Relaxed surfaces of AlRh2Fe3 (P4/mmm)

Miller indices refer to the conventional cell with roughly a = 3.0 Å, c = 8.8 Å. A slab's termination, or an adsorbate's site, needn't be the most stable one. Unless it was free, the lattice is the bulk crystal's, which may come from another functional.

A (110) slab (5 Al, 15 Fe and 10 Rh atoms, net moment 48.7 μB), relaxed in r2SCAN:
30
Lattice="4.1487 0 0 0 8.8998 0 0 0 22.6373" pbc="T T F"
Al 2.074 0 7.05
Rh 0 1.506 7.238
Fe 2.074 3.029 7.187
Fe 0 4.45 7.229
Fe 2.074 5.871 7.187
Rh 0 7.394 7.238
Al 0 0 9.23
Fe 0 3.037 9.248
Fe 2.074 4.45 9.222
Fe 0 5.863 9.248
Rh 2.074 1.504 9.251
Rh 2.074 7.396 9.251
Al 2.074 0 11.319
Rh 0 1.498 11.319
Fe 2.074 3.041 11.319
Fe 0 4.45 11.319
Fe 2.074 5.859 11.319
Rh 0 7.401 11.319
Al 0 0 13.407
Rh 2.074 1.504 13.386
Fe 0 3.037 13.389
Fe 2.074 4.45 13.415
Fe 0 5.863 13.389
Rh 2.074 7.396 13.386
Rh 0 1.506 15.4
Fe 0 4.45 15.408
Rh 0 7.394 15.4
Fe 2.074 3.029 15.45
Fe 2.074 5.871 15.45
Al 2.074 0 15.587

A (103) slab (5 Al, 15 Fe and 10 Rh atoms, net moment 49.3 μB), relaxed in r2SCAN:
30
Lattice="2.9336 0 0 0 12.5163 0 0 0 22.7976" pbc="T T F"
Fe 0 4.138 7.18
Al 0 8.391 7.213
Fe 0 0.066 7.277
Fe 1.467 2.084 7.272
Rh 1.467 6.299 7.282
Rh 1.467 10.489 7.311
Fe 1.467 0.069 9.29
Fe 0 2.087 9.265
Rh 1.467 4.202 9.28
Al 0 6.334 9.295
Rh 1.467 8.436 9.368
Fe 0 10.545 9.351
Fe 0 0.031 11.318
Rh 1.467 2.171 11.401
Al 0 4.266 11.399
Rh 1.467 6.36 11.397
Fe 1.467 10.524 11.399
Fe 0 8.5 11.48
Rh 1.467 0.096 13.429
Fe 0 10.503 13.447
Al 0 2.197 13.503
Rh 1.467 4.329 13.517
Fe 0 6.444 13.532
Fe 1.467 8.462 13.507
Rh 1.467 2.232 15.515
Fe 1.467 6.447 15.526
Fe 0 8.465 15.521
Rh 1.467 10.559 15.487
Al 0 0.14 15.584
Fe 0 4.393 15.618

A (102) slab (10 Al, 30 Fe and 20 Rh atoms, net moment 99.4 μB), relaxed in r2SCAN:
60
Lattice="2.9336 0 0 0 21.3194 0 0 0 26.5861" pbc="T T F"
Fe 1.467 2.95 7.36
Fe 0 0.932 7.677
Fe 0 11.531 7.739
Rh 1.467 9.508 8.07
Rh 1.467 20.199 8.09
Al 0 7.413 8.328
Al 0 18.12 8.382
Rh 1.467 5.367 8.77
Rh 1.467 16.086 8.856
Fe 0 13.963 9.11
Fe 0 3.292 9.221
Fe 1.467 1.301 9.644
Fe 1.467 11.974 9.596
Fe 0 9.952 10.061
Fe 0 20.628 10.085
Rh 1.467 7.864 10.436
Rh 1.467 18.567 10.492
Al 0 5.802 10.772
Al 0 16.489 10.826
Rh 1.467 14.401 11.211
Rh 1.467 3.739 11.274
Fe 0 1.653 11.649
Fe 0 12.325 11.616
Fe 1.467 10.347 12.047
Fe 1.467 20.999 12.104
Fe 0 8.352 12.492
Fe 0 19.024 12.547
Rh 1.467 6.261 12.858
Rh 1.467 16.916 12.893
Al 0 4.201 13.293
Al 0 14.861 13.293
Rh 1.467 2.141 13.728
Rh 1.467 12.806 13.693
Fe 0 10.698 14.039
Fe 0 0.05 14.094
Fe 1.467 8.723 14.482
Fe 1.467 19.375 14.539
Fe 0 6.75 14.937
Fe 0 17.397 14.97
Rh 1.467 4.664 15.312
Rh 1.467 15.321 15.375
Al 0 2.601 15.814
Al 0 13.233 15.761
Rh 1.467 11.155 16.094
Rh 1.467 0.539 16.15
Fe 0 9.094 16.501
Fe 0 19.769 16.525
Fe 1.467 7.102 16.942
Fe 1.467 17.748 16.991
Fe 0 5.111 17.365
Fe 0 15.759 17.476
Rh 1.467 13.635 17.73
Rh 1.467 3.035 17.816
Al 0 11.602 18.204
Al 0 0.99 18.258
Rh 1.467 9.523 18.497
Rh 1.467 20.213 18.516
Fe 0 18.191 18.848
Fe 0 7.471 18.909
Fe 1.467 5.452 19.226

A (101) slab (4 Al, 12 Fe and 8 Rh atoms, net moment 39.9 μB), relaxed in r2SCAN with the first 10 atoms held:
24
Lattice="2.9336 0 0 0 9.3708 0 0 0 25.4522" pbc="T T F"
Fe 1.467 2.849 10.878
Al 0 7.534 10.878
Fe 0 1.058 11.832
Rh 1.467 5.645 11.8
Fe 0 3.721 12.71
Rh 1.467 8.504 12.742
Fe 1.467 1.93 13.664
Al 0 6.616 13.664
Fe 0 0.139 14.618
Rh 1.467 4.727 14.586
Rh 1.467 0.939 7.297
Al 0 8.453 8.084
Fe 1.467 3.773 8.233
Fe 0 1.957 9.046
Rh 1.467 6.62 9.026
Fe 0 4.679 9.91
Rh 1.467 0.069 9.988
Fe 0 2.821 15.475
Rh 1.467 7.55 15.587
Fe 1.467 1.001 16.471
Al 0 5.668 16.54
Rh 1.467 3.721 17.298
Fe 0 8.68 17.32
Fe 0 1.93 18.206
